Relaxed structures: amorphous SiO2/HfO2 with an oxide layer of 50% Tc and 50% Ti

Each slab has the added oxide between SiO2 below and HfO2 above. Learned potentials melted, quenched and relaxed it. DFT then relaxed only its middle, for up to 12 steps.

A slab (Hf24O118Si24Tc4Ti4), relaxed in r2SCAN:
174
Lattice="10.5 0 0 0 10.5 0 0 0 31" pbc="T T F"
O 3.003 5.303 5.326
O 2.218 7.992 5.36
O 0.328 6.162 5.559
O 0.389 10.054 5.597
O 3.007 0.001 5.889
O 3.948 2.685 5.88
Si 1.937 6.441 5.864
O 8.006 0.011 6.018
O 5.602 4.932 6.106
O 9.13 8.247 6.085
Si 1.809 9.397 6.122
Si 4.059 4.326 6.172
O 8.254 5.712 6.324
Si 9.542 6.713 6.437
Si 9.46 9.825 6.38
Si 3.913 1.186 6.599
O 5.473 0.71 6.755
Si 6.841 5.403 7.104
Si 6.946 0.243 7.261
O 2.064 6.485 7.49
O 3.537 4.511 7.653
O 1.465 8.93 7.685
O 6.519 6.773 7.927
O 9.767 10.467 7.87
O 3.166 1.264 8.044
O 10.076 6.903 7.964
O 6.835 9.361 8.131
O 7.665 1.368 8.212
O 7.048 4.171 8.159
Si 1.074 7.456 8.325
Si 9.141 1.09 8.887
Si 6.793 7.977 8.986
O 10.055 2.446 9.122
O 1.675 4.074 9.262
Si 3.394 4.29 9.284
Si 3.209 1.22 9.624
Si 6.603 4.081 9.71
O 5.05 4.302 9.737
O 1.192 7.355 9.932
O 5.478 8.226 9.946
O 4.332 0.13 10.046
Si 0.4 3.507 10.025
O 3.314 5.821 9.955
O 3.453 2.743 10.096
O 7.953 7.897 10.121
O 1.791 0.701 10.241
O 8.986 0.339 10.298
O 9.96 4.764 10.422
O 7.356 5.28 10.531
O 7.083 2.748 10.552
Si 2.507 6.907 10.761
Si 4.532 9.215 10.78
O 3.222 8.322 11.085
O 0.773 2.782 11.45
Si 8.731 5.12 11.384
Si 1.318 1.279 11.687
Si 8.036 7.831 11.754
Si 9.112 0.179 11.882
Si 7.462 2.689 12.139
O 8.962 6.543 12.123
O 2.279 6.194 12.241
O 8.696 9.19 12.319
O 4.994 9.668 12.31
O 0.144 0.391 12.353
O 8.491 3.913 12.455
O 2.628 1.199 12.63
O 8.114 1.271 12.555
O 6.65 7.677 12.624
O 6.122 2.89 13.005
O 4.147 4.532 13.505
Si 3.274 5.86 13.452
Ti 5.362 8.488 13.639
O 4.165 7.133 13.852
Ti 3.483 0.756 14.147
O 0.306 7.626 14.051
Si 5.204 3.471 14.179
O 2.125 5.657 14.713
O 4.349 2.24 14.782
O 4.249 9.678 14.873
O 6.638 8.566 15.245
O 2.147 0.461 15.265
O 10.333 2.086 15.335
O 6.129 4.176 15.329
Tc 0.851 6.74 15.329
O 10.145 9.837 15.702
O 10.068 5.86 16.001
Tc 10.452 0.828 16.445
O 1.564 7.86 16.495
O 3.972 5.356 16.617
Hf 3.035 9.838 16.737
Tc 6.279 8.055 16.87
O 6.66 6.39 17.033
Ti 6.599 4.309 17.096
O 4.576 8.211 17.109
O 4.337 0.457 17.495
O 1.446 0.746 17.562
O 9.223 1.026 17.59
O 8.35 4.402 17.578
O 6.094 2.745 17.679
O 1.602 5.407 17.774
O 7.156 8.963 17.956
O 0.304 3.184 18.141
Ti 10.041 4.777 18.142
Tc 3.441 4.917 18.142
O 3.141 3.216 18.349
O 2.515 8.96 18.599
O 9.994 6.87 18.682
O 5.241 4.858 18.793
Hf 1.434 7.262 18.763
Hf 4.893 1.709 18.867
Hf 0.976 1.823 19.463
O 3.106 6.125 19.571
O 6.261 0.803 19.83
O 0.526 10.356 19.834
O 3.034 1.014 19.996
O 10.015 4.836 20.012
O 7.179 6.32 20.126
Hf 9.003 6.748 20.615
Hf 2.457 9.577 20.579
Hf 6.06 4.824 20.749
O 1.399 7.739 20.698
O 9.978 2.024 20.837
O 4.746 2.972 20.754
O 1.702 3.055 21.031
O 7.274 3.376 21.243
O 9.256 8.604 21.175
O 3.775 8.415 21.399
Hf 9.981 10.394 21.539
Hf 6.611 1.542 21.624
Hf 2.997 6.645 21.699
Hf 3.291 2.063 21.773
Hf 10.325 3.95 21.761
O 4.702 5.554 22.032
O 8.846 5.412 22.14
O 1.516 0.164 22.159
O 8.189 0.474 22.194
O 4.791 0.732 22.217
O 1.351 5.379 22.185
O 3.111 1.716 23.828
O 6.608 1.717 23.825
O 10.109 1.719 23.825
O 3.111 6.964 23.812
O 6.615 6.968 23.811
O 10.118 6.965 23.809
O 3.115 4.435 24.011
O 6.613 4.438 24.004
O 10.113 4.437 24.009
O 3.113 9.689 24.016
O 6.612 9.691 24.019
O 10.114 9.691 24.013
Hf 1.363 0.305 24.307
Hf 4.862 0.306 24.312
Hf 8.364 0.306 24.308
Hf 1.365 5.552 24.292
Hf 4.863 5.554 24.29
Hf 8.364 5.555 24.29
Hf 3.114 2.97 25.41
Hf 6.612 2.973 25.405
Hf 10.111 2.971 25.407
Hf 3.113 8.213 25.399
Hf 6.614 8.215 25.401
Hf 10.115 8.214 25.397
O 1.359 1.671 25.782
O 4.864 1.675 25.785
O 8.361 1.677 25.781
O 1.363 4.114 25.825
O 4.864 4.119 25.826
O 8.36 4.12 25.824
O 1.363 6.916 25.767
O 4.867 6.921 25.763
O 8.366 6.922 25.763
O 1.363 9.358 25.829
O 4.86 9.362 25.834
O 8.366 9.363 25.829

A slab (Hf24O118Si24Tc4Ti4), relaxed in r2SCAN:
174
Lattice="10.5 0 0 0 10.5 0 0 0 30" pbc="T T F"
O 7.656 1.917 5.126
O 2.867 2.865 5.091
O 5.545 3.432 5.057
O 0.218 3.483 5.052
O 0.972 0.906 5.189
O 0.403 8.743 5.246
O 8.999 10.304 5.245
O 10.279 6.094 5.363
O 8.203 4.44 5.462
Si 1.363 2.436 5.579
Si 7.058 3.302 5.674
Si 9.795 4.607 5.813
O 2.228 7.192 5.775
Si 0.024 10.211 5.767
Si 4.264 2.882 5.937
Si 7.805 0.562 5.991
Si 0.621 7.326 5.986
O 6.435 10.212 5.987
O 4.045 9.175 6.236
O 4.459 1.349 6.465
Si 3.308 7.849 6.784
Si 5.028 10.358 6.769
O 4.31 6.599 7.074
O 1.403 2.57 7.201
O 6.815 3.069 7.245
O 4.238 3.925 7.194
O 10.083 4.404 7.424
O 0.079 10.281 7.405
O 8.265 0.832 7.536
O 2.075 5.135 7.606
O 0.199 7.421 7.571
Si 3.682 5.298 7.828
Si 1.043 3.939 8.001
O 2.537 8.238 8.173
O 5.268 10.115 8.348
Si 9.358 0.05 8.457
Si 1.163 7.698 8.818
Si 6.836 3.28 8.893
O 8.645 9.155 8.884
O 6.772 4.863 9.219
O 3.962 5.58 9.399
O 1.038 3.645 9.524
O 5.492 2.547 9.561
O 8.219 2.774 9.625
O 9.749 0.82 9.815
O 1.27 6.402 9.793
O 0.663 8.839 9.857
Si 5.188 9.668 9.892
O 4.527 8.199 10.028
O 7.81 7.056 10.159
Si 7.994 8.634 10.266
O 4.366 0.366 10.64
Si 7.139 5.631 10.639
Si 4.381 6.665 10.552
O 6.668 9.522 10.557
Si 9.19 2.06 10.741
Si 4.532 1.999 10.776
O 2.986 2.616 10.905
Si 1.481 3.297 11.008
O 5.7 6.13 11.272
Si 1.644 6.243 11.369
Si 0.143 8.699 11.369
O 0.129 2.504 11.479
O 9.068 8.917 11.491
O 7.965 4.727 11.629
O 3.162 6.717 11.626
O 1.513 4.705 11.839
O 8.246 1.697 12.016
O 0.669 7.351 12.111
O 0.9 10.019 12.072
O 5.34 2.27 12.167
Ti 6.853 2.056 13.136
O 2.691 1.38 13.245
Tc 1.957 10.406 13.454
O 3.087 9.196 13.667
O 7.726 7.596 13.92
O 6.667 0.505 14.132
O 6.922 3.373 14.409
O 0.826 -0.001 14.786
O 8.84 5.262 14.773
Tc 8.621 6.871 15.141
O 10.277 7.537 15.292
O 9.37 2.375 15.616
Ti 6.83 10.008 15.627
O 1.563 2.709 15.669
O 3.945 0.33 15.755
Si 6.362 3.95 15.809
O 5.77 5.486 15.785
O 8.593 9.581 15.883
O 5.073 3.085 16.228
O 5.54 8.541 16.157
Hf 10.481 9.311 16.337
O 2.038 8.637 16.383
Tc 0.227 2.269 16.574
Ti 3.798 9.268 16.575
O 7.773 7.001 16.669
O 6.55 0.609 16.956
O 7.476 3.916 17.028
O 1.858 5.56 17.049
Hf 4.753 1.491 17.243
O 0.311 0.65 17.287
Hf 5.671 6.686 17.283
O 0.114 3.277 18.026
Hf 1.833 7.289 17.973
O 3.866 7.657 17.958
O 3.073 2.401 18.137
O 0.139 8.5 18.169
O 3.89 10.191 18.198
Hf 2.527 4.357 18.423
O 4.333 5.183 18.496
Hf 8.166 4.34 18.816
O 6.719 5.933 18.834
O 9.643 5.633 18.884
O 5.341 1.82 19.247
O 6.019 8.739 19.202
O 8.462 2.255 19.391
O 1.753 5.874 19.612
O 8.636 8.991 19.565
O 2.076 8.45 19.796
Hf 3.97 8.927 19.855
O 1.479 0.661 19.959
Hf 3.22 1.864 20.087
O 1.7 3.259 20.13
Hf 10.484 2.102 20.218
Hf 0.267 9.226 20.205
Hf 5.346 5.362 20.293
Ti 0.127 5.63 20.409
Hf 6.783 2.015 20.515
O 6.925 4.03 20.46
Tc 7.207 8.859 20.495
O 4.223 3.703 20.819
O 9.713 3.943 20.84
O 4.44 7.166 20.791
O 4.082 0.161 20.874
O 9.699 0.327 20.888
O 10.094 7.336 20.864
O 7.061 0.07 21.031
O 7.253 7.293 21.166
O 0.406 2.022 22.457
O 5.655 2.021 22.455
O 0.408 5.523 22.458
O 5.658 5.523 22.457
O 0.407 9.021 22.456
O 5.657 9.021 22.457
O 3.128 2.02 22.651
O 8.379 2.019 22.651
O 3.128 5.518 22.652
O 8.379 5.519 22.652
O 3.129 9.017 22.652
O 8.379 9.019 22.652
Hf 4.242 0.269 22.939
Hf 9.492 0.269 22.939
Hf 4.242 3.768 22.94
Hf 9.494 3.768 22.94
Hf 4.244 7.268 22.942
Hf 9.493 7.27 22.941
Hf 1.657 2.017 24.04
Hf 6.906 2.017 24.041
Hf 1.657 5.517 24.043
Hf 6.907 5.517 24.042
Hf 1.657 9.016 24.042
Hf 6.907 9.017 24.041
O 0.361 0.271 24.414
O 5.61 0.272 24.413
O 0.36 3.771 24.415
O 5.611 3.771 24.412
O 0.36 7.273 24.416
O 5.61 7.271 24.416
O 2.802 0.267 24.463
O 8.052 0.267 24.463
O 2.803 3.767 24.466
O 8.053 3.767 24.465
O 2.801 7.265 24.465
O 8.051 7.267 24.464

A slab (Hf24O118Si24Tc4Ti4), relaxed in r2SCAN:
174
Lattice="10.5 0 0 0 10.5 0 0 0 31" pbc="T T F"
O 1.528 5.65 5.437
O 10.086 7.745 5.537
O 2.357 2.89 5.639
O 7.409 8.107 5.625
O 4.692 8.739 5.578
O 2.846 0.21 5.686
O 0.362 1.265 5.713
O 3.949 4.829 6.062
Si 0.961 7.053 6.119
O 2.122 8.178 6.057
O 8.904 10.155 6.106
Si 1.901 1.433 6.2
Si 2.369 4.428 6.192
O 8.444 2.309 6.338
Si 8.849 8.543 6.258
Si 3.306 9.261 6.285
O 6.804 4.389 6.351
Si 5.981 8.136 6.388
Si 9.491 1.085 6.558
Si 5.364 5.053 6.832
O 5.612 6.641 6.872
Si 8.04 3.655 7.161
O 9.398 4.539 7.413
O 1.598 4.3 7.648
O 0.579 6.617 7.636
O 6.166 9.104 7.696
O 1.927 1.31 7.833
O 8.875 8.168 7.832
O 3.611 9.394 7.884
O 9.86 1.13 8.145
Si 0.256 5.11 8.151
O 5.057 4.369 8.263
O 7.438 3.297 8.639
Si 4.966 9.235 8.775
Si 0.757 1.27 8.95
Si 6.075 3.781 9.364
Si 8.909 8.184 9.424
O 4.96 7.844 9.621
O 0.053 5.149 9.749
O 0.865 2.575 9.89
O 5.139 10.406 9.876
O 0.82 0.07 10.038
O 10.422 8.023 9.993
O 8.276 9.558 10.012
O 8.011 6.999 10.095
O 5.348 2.611 10.192
O 6.321 4.965 10.421
O 2.56 7.955 10.441
Si 4.063 7.728 10.964
Si 1.097 7.925 11.098
O 3.002 3.112 11.339
Si 1.444 2.747 11.402
Si 0.051 5.284 11.376
Si 5.245 10.345 11.513
Si 0.487 0.091 11.65
Si 4.529 2.687 11.594
O 4.257 6.266 11.624
Si 8.205 9.731 11.633
Si 8.03 6.775 11.725
Si 5.58 5.341 11.811
O 0.991 6.507 11.848
O 9.415 0.226 12.028
O 9.092 5.593 11.982
O 4.507 8.958 11.955
O 6.778 10.35 12.024
O 0.598 3.938 12.058
O 4.586 1.176 12.175
O 0.998 9.149 12.164
O 1.243 1.381 12.255
O 8.407 8.255 12.316
O 5.172 3.91 12.488
O 6.682 6.301 12.501
O 2.936 10.065 14.437
O 2.775 4.327 14.945
O 8.993 9.702 15.259
O 10.033 7.211 15.731
O 3.552 7.763 15.775
O 4.69 2.668 15.87
O 8.358 4.812 15.923
Tc 2.92 9.371 15.948
O 7.409 7.715 16.247
Tc 3.707 3.957 16.277
Tc 8.949 8.384 16.297
O 0.52 4.766 16.56
O 1.292 9.575 16.567
O 4.627 5.395 16.789
O 4.054 10.243 16.922
O 6.774 0.315 17.246
Tc 9.47 4.823 17.168
O 9.623 0.997 17.376
O 2.693 3.582 17.636
Ti 7.809 1.721 17.789
Ti 4.158 7.015 17.768
O 6.503 2.9 18.028
O 9.414 8.853 18.026
Ti 0.491 0.198 18.124
O 2.016 1.161 18.073
O 9.189 3.324 18.113
O 2.664 7.86 18.134
O 5.474 8.204 18.082
O 9.252 6.155 18.251
Ti 5.538 10.168 18.355
O 4.803 1.041 19.383
Hf 2.25 2.54 19.507
O 4.266 6.475 19.612
O 7.856 1.478 19.665
O 0.785 9.36 19.735
O 6.838 9.659 19.682
O 0.302 1.367 19.761
O 4.075 3.594 19.933
O 0.719 3.882 19.906
O 0.763 6.754 19.86
Hf 9.548 7.786 19.897
Hf 5.958 2.778 20.032
O 7.622 7.068 20.02
O 4.12 9.175 20.046
O 7.677 4.037 20.133
Hf 2.385 7.979 20.175
Hf 9.411 2.833 20.316
Hf 5.82 7.888 20.278
O 2.496 1.228 21.093
Hf 0.605 0.113 21.387
Hf 7.614 0.121 21.374
Hf 4.213 0.159 21.386
Hf 4.106 5.128 21.392
Hf 0.769 5.331 21.408
Hf 7.647 5.507 21.468
O 9.48 6.468 21.537
O 9.341 9.235 21.507
O 5.954 1.314 21.57
O 2.536 6.513 21.58
O 9.328 1.303 21.741
O 5.792 6.45 21.692
O 5.837 3.962 21.834
O 2.395 4.008 21.91
O 9.508 4.022 21.918
O 5.936 9.215 21.919
O 2.296 9.281 21.866
O 0.644 5.132 23.519
O 4.143 5.132 23.516
O 7.642 5.134 23.518
O 0.641 10.383 23.519
O 4.142 10.382 23.521
O 7.644 10.385 23.52
O 0.647 2.606 23.715
O 4.145 2.605 23.716
O 7.645 2.607 23.714
O 0.649 7.857 23.717
O 4.145 7.855 23.716
O 7.645 7.857 23.715
Hf 2.396 3.72 24.003
Hf 5.895 3.721 24.002
Hf 9.396 3.721 24.001
Hf 2.398 8.971 24.006
Hf 5.895 8.971 24.006
Hf 9.397 8.97 24.003
Hf 0.645 1.134 25.104
Hf 4.145 1.135 25.105
Hf 7.646 1.135 25.104
Hf 0.646 6.384 25.103
Hf 4.145 6.383 25.103
Hf 7.644 6.385 25.103
O 2.396 2.283 25.533
O 5.896 2.283 25.53
O 9.395 2.28 25.526
O 2.397 5.092 25.473
O 5.893 5.091 25.473
O 9.394 5.089 25.473
O 2.396 7.532 25.535
O 5.895 7.532 25.531
O 9.396 7.529 25.526
O 2.393 10.343 25.476
O 5.895 10.342 25.476
O 9.396 10.338 25.476

A slab (Hf24O118Si24Tc4Ti4), relaxed in r2SCAN:
174
Lattice="10.5 0 0 0 10.5 0 0 0 31" pbc="T T F"
O 2.196 9.582 5.404
O 3.457 1.497 5.543
O 4.907 9.695 5.563
O 2.229 6.995 5.689
O 3.56 4.339 5.786
O 10.252 8.343 5.92
Si 3.481 10.419 5.974
Si 1.383 8.343 6.123
O 7.583 8.795 6.174
Si 3.714 2.834 6.473
Si 2.72 5.62 6.453
Si 6.082 9.27 6.639
O 10.402 2.577 6.684
O 9.355 0.16 6.759
O 1.267 4.969 6.774
Si 9.071 9.065 6.83
O 5.261 2.635 6.993
Si 0.986 3.529 7.448
O 6.335 0.138 7.454
Si 9.438 1.567 7.54
O 5.471 8.047 7.503
O 2.467 2.821 7.57
O 3.37 10.364 7.615
O 7.912 2.169 7.693
O 3.667 6.087 7.699
O 1.453 8.596 7.729
Si 6.341 1.71 7.81
O 9.073 8.654 8.419
Si 4.519 7.212 8.512
Si 2.511 9.425 8.633
O 0.241 3.894 8.821
O 10.253 1.353 8.934
O 9.43 6.233 9.159
O 3.45 8.221 9.223
O 5.969 1.895 9.351
O 5.447 6.708 9.722
Si 9.147 7.742 9.738
Si 9.965 4.856 9.855
O 1.815 9.753 10.064
Si 10.244 2.222 10.358
O 9.187 3.535 10.477
O 7.736 7.752 10.517
O 1.287 2.608 10.694
O 3.953 2.825 10.712
Si 5.479 2.296 10.818
O 10.28 8.283 10.75
O 0.374 5.426 11.006
Si 6.213 7.442 10.966
Si 1.264 8.71 11.273
O 6.436 3.438 11.46
O 5.561 8.812 11.519
O 9.771 1.28 11.603
Si 2.59 2.961 11.576
O 5.58 0.96 11.71
O 1.917 7.264 11.826
O 2.533 4.53 12.06
O 6.17 6.318 12.129
Si 1.42 5.728 12.172
O 1.298 9.702 12.53
Si 5.206 10.092 12.462
Ti 6.843 4.756 12.643
O 2.644 1.848 12.742
O 3.685 10.041 12.915
Si 9.799 1.527 13.204
O 8.505 5.248 13.159
Si 2.249 0.329 13.292
O 9.737 3.091 13.575
O 0.609 5.481 13.571
O 8.581 0.641 13.793
O 6.15 10.084 13.808
O 0.643 0.971 13.933
Si 9.757 4.667 14.038
O 5.994 4.161 14.138
O 3.664 5.177 14.445
Si 7.368 0.164 14.696
O 5.673 7.305 14.717
O 2.55 0.334 14.989
O 3.914 2.717 15.371
Tc 4.648 4.205 15.363
O 9.528 4.81 15.625
O 7.658 9.232 15.59
O 0.811 2.777 15.744
O 7.018 1.252 15.793
Tc 1.218 1.168 15.968
Tc 6.15 8.29 15.981
O 10.32 0.372 16.407
O 4.906 9.394 16.409
O 6.222 3.777 16.586
O 10.349 8.159 16.849
O 4.168 5.108 16.893
O 2.287 9.075 16.904
Ti 6.837 2.312 17.295
O 6.404 7.294 17.289
O 1.407 4.379 17.45
O 2.162 1.3 17.51
Hf 9.925 4.319 17.526
O 8.693 2.63 17.77
O 5.263 1.369 17.916
Tc 1.082 8.274 17.973
Hf 3.667 10.287 17.962
Ti 2.904 4.995 18.202
O 1.796 6.749 18.2
O 9.524 5.889 18.621
O 4.445 8.931 19.188
O 1.944 9.571 19.184
O 3.201 3.554 19.399
O 3.875 6.033 19.445
O 10.32 8.365 19.41
O 0.076 0.83 19.54
O 6.919 3.19 19.525
O 0.061 3.381 19.521
O 7.232 0.705 19.556
O 7.088 5.959 19.611
O 7.268 8.368 19.623
O 3.573 0.906 19.725
Hf 1.748 1.899 19.927
Hf 8.883 1.897 19.876
Ti 8.681 7.037 19.898
Hf 5.48 7.193 19.906
Hf 5.47 1.739 20.002
O 1.759 5.636 21.023
Hf 0.239 9.695 21.015
Hf 7.045 4.52 21.07
Hf 3.545 4.708 21.141
Hf 3.478 9.672 21.085
Hf 7.265 9.769 21.09
Hf 0.144 4.593 21.174
O 8.92 5.699 21.231
O 5.428 0.284 21.34
O 8.958 0.362 21.331
O 1.823 0.5 21.412
O 5.358 5.675 21.4
O 5.226 3.137 21.496
O 8.779 3.124 21.506
O 5.239 8.296 21.546
O 8.918 8.305 21.5
O 1.795 3.13 21.552
O 1.894 8.452 21.573
O 0.086 4.253 23.204
O 3.586 4.252 23.205
O 7.088 4.254 23.204
O 0.086 9.501 23.186
O 3.583 9.5 23.186
O 7.085 9.501 23.188
O 0.088 1.73 23.395
O 3.591 1.728 23.394
O 7.089 1.73 23.396
O 0.086 6.975 23.387
O 3.588 6.976 23.389
O 7.087 6.975 23.388
Hf 1.839 2.844 23.691
Hf 5.339 2.844 23.691
Hf 8.838 2.846 23.69
Hf 1.837 8.092 23.671
Hf 5.338 8.092 23.67
Hf 8.838 8.091 23.671
Hf 0.088 0.255 24.774
Hf 3.588 0.254 24.774
Hf 7.089 0.255 24.775
Hf 0.087 5.511 24.784
Hf 3.587 5.512 24.785
Hf 7.087 5.512 24.785
O 1.839 9.467 25.139
O 5.336 9.466 25.137
O 8.84 9.464 25.139
O 1.839 1.405 25.21
O 5.34 1.404 25.213
O 8.838 1.404 25.212
O 1.835 4.22 25.159
O 5.337 4.22 25.159
O 8.836 4.22 25.16
O 1.836 6.661 25.204
O 5.337 6.662 25.206
O 8.837 6.661 25.206

A slab (Hf24O118Si24Tc4Ti4), relaxed in r2SCAN:
174
Lattice="10.5 0 0 0 10.5 0 0 0 31" pbc="T T F"
O 2.8 1.732 5.376
O 3.78 4.45 5.469
O 2.109 9.531 5.608
O 5.702 6.305 5.724
O 2.849 6.98 5.801
Si 4.111 5.93 6.12
Si 3.501 2.99 6.158
O 8.087 7.658 6.194
Si 2.239 0.499 6.306
Si 1.842 8.138 6.45
O 0.204 7.961 6.506
O 4.866 2.257 6.648
O 8.111 5.045 6.597
Si 7.133 6.383 6.596
O 0.777 1.049 6.733
O 9.102 10.183 6.711
O 8.94 2.442 7.021
Si 9.228 8.556 6.964
Si 9.775 1.052 7.32
O 2.535 3.349 7.423
O 3.264 0.193 7.588
Si 8.142 3.76 7.622
O 4.159 5.885 7.744
O 6.579 3.515 7.9
O 2.259 8.384 8.019
Si 5.511 2.351 8.122
O 6.653 6.576 8.138
O 4.837 8.443 8.152
Si 3.508 9.333 8.482
Si 5.133 6.892 8.587
O 8.918 8.432 8.554
O 6.283 1.079 8.768
O 9.939 0.973 8.94
Si 2.794 3.078 8.992
O 8.663 4.085 9.133
O 4.367 2.756 9.191
O 1.874 1.868 9.506
O 2.317 4.418 9.752
O 3.626 9.701 10.039
O 4.846 6.597 10.122
Si 8.573 8.684 10.103
Si 0.485 1.358 10.152
Si 6.886 0.895 10.278
O 7.957 10.181 10.352
Si 7.854 3.853 10.552
O 7.588 2.263 10.74
O 6.35 4.492 10.701
O 7.387 7.728 10.683
O 9.952 8.343 10.878
O 10.304 2.461 11.08
O 1.517 6.572 11.053
O 0.904 0.185 11.178
O 5.585 0.655 11.215
Si 2.217 5.111 11.203
Si 5.219 5.51 11.272
Si 4.439 10.035 11.415
O 8.872 4.438 11.682
O 3.755 5.011 11.789
Si 0.505 7.576 11.844
O 5.244 8.755 11.983
Si 6.544 7.801 12.081
Si 10.222 3.635 12.179
O 1.183 4.338 12.168
O 3.288 0.044 12.433
O 5.971 6.326 12.45
Si 1.692 10.219 12.52
O 1.501 8.619 12.562
O 10.107 6.89 13.023
O 7.582 8.223 13.245
O 9.998 3.194 13.692
O 1.098 0.313 13.905
O 4.691 2.611 14.07
Ti 8.897 7.467 14.248
O 7.398 2.613 14.305
O 5.644 9.788 14.705
O 4.693 7.271 14.978
Tc 5.944 2.993 15.09
O 8.549 5.775 15.094
O 9.738 8.805 15.091
O 5.882 4.709 15.422
Ti 0.209 10.322 15.441
Hf 9.578 3.15 15.573
Tc 5.447 8.53 15.788
O 9.659 1.236 15.919
O 7.193 7.758 15.957
Ti 7.377 5.716 16.446
O 0.687 3.681 16.452
O 5.792 2 16.568
O 3.819 9.062 16.659
O 7.903 3.749 16.777
O 1.314 9.864 16.773
O 3.372 4.893 17.022
O 6.07 9.494 17.433
O 5.826 6.579 17.515
O 3.083 1.94 17.583
Hf 4.367 0.47 17.734
O 0.717 7.148 17.677
O 8.546 6.205 17.825
Hf 2.031 3.604 17.901
Hf 2.139 8.558 18.037
Ti 4.313 5.551 18.32
Hf 7.04 2.888 18.408
Si 9.836 7.012 18.469
Hf 7.083 8.029 18.459
O 9.055 8.422 18.725
O 0.846 1.302 18.843
O 5.79 4.313 18.943
O 5.493 1.385 19.058
O 3.348 7.091 19.093
O 0.6 3.978 19.24
O 3.516 9.912 19.16
O 7.867 1.213 19.359
O 3.233 4.641 19.576
O 8.223 3.814 19.718
O 1.217 9.194 19.74
O 10.162 6.51 20.014
O 6.644 9.361 19.95
O 6.739 6.729 20.108
Tc 0.454 0.828 20.403
Tc 6.611 0.884 20.625
O 9.668 10.205 20.587
Hf 10.199 4.479 20.885
Hf 6.745 4.759 20.906
Hf 3.138 6.098 21.038
O 10.337 2.292 21.073
O 6.392 2.535 21.131
Hf 3.164 9.299 21.097
Hf 10.339 8.229 21.207
O 4.491 7.877 21.422
O 5.056 0.121 21.547
Hf 6.562 8.196 21.547
O 1.776 0.443 21.59
O 1.833 7.786 21.618
O 1.4 5.238 21.695
O 4.936 5.354 21.697
O 7.811 0.356 21.753
O 8.461 5.261 21.772
O 8.501 8.013 21.802
O 3.196 4.107 23.356
O 6.696 4.106 23.358
O 10.195 4.108 23.36
O 3.196 9.355 23.357
O 6.695 9.356 23.358
O 10.194 9.357 23.356
O 3.196 1.383 23.553
O 6.696 1.383 23.554
O 10.195 1.384 23.554
O 3.196 6.633 23.555
O 6.697 6.633 23.554
O 10.197 6.635 23.55
Hf 1.445 0.271 23.839
Hf 4.946 0.27 23.841
Hf 8.445 0.272 23.841
Hf 1.445 5.521 23.842
Hf 4.946 5.521 23.842
Hf 8.446 5.52 23.841
Hf 3.196 2.857 24.94
Hf 6.696 2.858 24.942
Hf 10.196 2.857 24.942
Hf 3.196 8.107 24.941
Hf 6.697 8.105 24.941
Hf 10.196 8.106 24.94
O 1.449 4.151 25.314
O 4.942 4.151 25.315
O 8.443 4.153 25.316
O 1.444 9.401 25.312
O 4.945 9.401 25.314
O 8.444 9.401 25.314
O 1.445 1.71 25.364
O 4.946 1.71 25.366
O 8.446 1.712 25.366
O 1.445 6.96 25.366
O 4.947 6.96 25.366
O 8.448 6.96 25.366
